Relaxed surfaces of Sc2Te3 (Fddd)

Miller indices refer to the conventional cell with roughly a = 11.7 Å, b = 8.3 Å, c = 24.9 Å. A slab's termination, or an adsorbate's site, needn't be the most stable one. Unless it was free, the lattice is the bulk crystal's, which may come from another functional.

A (100) slab with CO added as an adsorbate (COSc16Te24), relaxed in r2SCAN with the first 20 atoms held:
42
Lattice="8.3236 0 0 -4.1618 12.4256 0 0 0 23.7303" pbc="T T F"
Te 5.313 7.327 5.821
Te -3.232 11.311 5.821
Te 0.946 3.132 6.134
Te 5.297 3.081 6.134
Te 0.96 7.345 6.186
Te 1.121 11.294 6.186
Sc 7.336 1.044 6.406
Sc -1.094 5.169 6.406
Sc 3.245 9.253 6.442
Sc -1.164 9.385 6.442
Sc 1.062 3.119 8.988
Sc 5.181 3.094 8.988
Te 3.133 1.041 9.143
Te 3.11 5.172 9.143
Sc 1.048 7.267 9.143
Sc 1.033 11.371 9.143
Te 7.275 1.036 9.212
Te -1.032 5.176 9.212
Te -1.042 9.32 9.247
Te 3.123 9.318 9.247
Te 1.032 3.108 11.98
Te 5.191 3.102 11.983
Te 5.191 7.251 12.015
Te -3.106 11.384 11.994
Sc 3.114 1.043 12.088
Sc 3.106 5.161 12.08
Te 1.058 7.267 12.087
Te 1.027 11.388 12.09
Sc -1.031 9.344 12.241
Sc 3.109 9.32 12.244
Sc 5.308 3.05 14.784
Sc 0.899 3.183 14.778
Sc 5.253 7.246 14.817
Sc -3.189 11.391 14.849
Te 3.186 5.083 15.038
Te 3.025 1.15 15.052
Te -1.122 9.315 15.095
Te 3.211 9.279 15.116
Te 7.373 1.123 15.394
Te -1.165 5.097 15.436
C -2.969 11.222 17.189
O -2.869 11.107 18.307

A (100) slab with CO added as an adsorbate (COSc16Te24), relaxed in r2SCAN with the first 20 atoms held:
42
Lattice="8.3236 0 0 -4.1618 12.4256 0 0 0 23.7303" pbc="T T F"
Te 5.313 7.327 5.821
Te -3.232 11.311 5.821
Te 0.946 3.132 6.134
Te 5.297 3.081 6.134
Te 0.96 7.345 6.186
Te 1.121 11.294 6.186
Sc 7.336 1.044 6.406
Sc -1.094 5.169 6.406
Sc 3.245 9.253 6.442
Sc -1.164 9.385 6.442
Sc 1.062 3.119 8.988
Sc 5.181 3.094 8.988
Te 3.133 1.041 9.143
Te 3.11 5.172 9.143
Sc 1.048 7.267 9.143
Sc 1.033 11.371 9.143
Te 7.275 1.036 9.212
Te -1.032 5.176 9.212
Te -1.042 9.32 9.247
Te 3.123 9.318 9.247
Te 1.046 3.109 11.976
Te 5.206 3.107 11.976
Te -3.114 11.391 12.008
Sc 3.133 1.054 12.079
Sc 3.12 5.167 12.087
Te 1.053 7.255 12.089
Te 5.191 7.251 12.077
Te 1.022 11.38 12.082
Sc -1.029 9.326 12.245
Sc 3.104 9.305 12.238
Sc 5.339 3.041 14.774
Sc 0.922 3.167 14.774
Sc -3.179 11.402 14.811
Sc 5.239 7.286 14.918
Te 3.049 1.134 15.034
Te 3.204 5.063 15.047
Te 3.19 9.338 15.088
Te -1.136 9.372 15.105
Te 7.399 1.122 15.443
Te -1.133 5.099 15.362
O 5.079 7.275 17.423
C 5.033 7.281 18.552

A (100) slab with CO added as an adsorbate (COSc16Te24), relaxed in r2SCAN with the first 20 atoms held:
42
Lattice="8.3236 0 0 -4.1618 12.4256 0 0 0 23.7303" pbc="T T F"
Te 5.313 7.327 5.821
Te -3.232 11.311 5.821
Te 0.946 3.132 6.134
Te 5.297 3.081 6.134
Te 0.96 7.345 6.186
Te 1.121 11.294 6.186
Sc 7.336 1.044 6.406
Sc -1.094 5.169 6.406
Sc 3.245 9.253 6.442
Sc -1.164 9.385 6.442
Sc 1.062 3.119 8.988
Sc 5.181 3.094 8.988
Te 3.133 1.041 9.143
Te 3.11 5.172 9.143
Sc 1.048 7.267 9.143
Sc 1.033 11.371 9.143
Te 7.275 1.036 9.212
Te -1.032 5.176 9.212
Te -1.042 9.32 9.247
Te 3.123 9.318 9.247
Te 1.03 3.106 11.974
Te 5.201 3.102 11.986
Te 5.181 7.25 12.017
Te -3.121 11.389 12.018
Sc 3.108 1.068 12.08
Sc 3.093 5.142 12.083
Te 1.045 7.252 12.086
Te 1.015 11.385 12.086
Sc -1.029 9.328 12.235
Sc 3.088 9.308 12.233
Sc 5.308 3.032 14.783
Sc 0.893 3.174 14.844
Sc 5.231 7.271 14.82
Sc -3.18 11.372 14.821
Te 3.038 1.116 15.048
Te 3.204 5.082 15.038
Te -1.145 9.34 15.097
Te 3.197 9.3 15.094
Te -1.184 5.098 15.421
Te 7.368 1.094 15.451
C 1.1 3.13 17.156
O 1.185 3.09 18.282
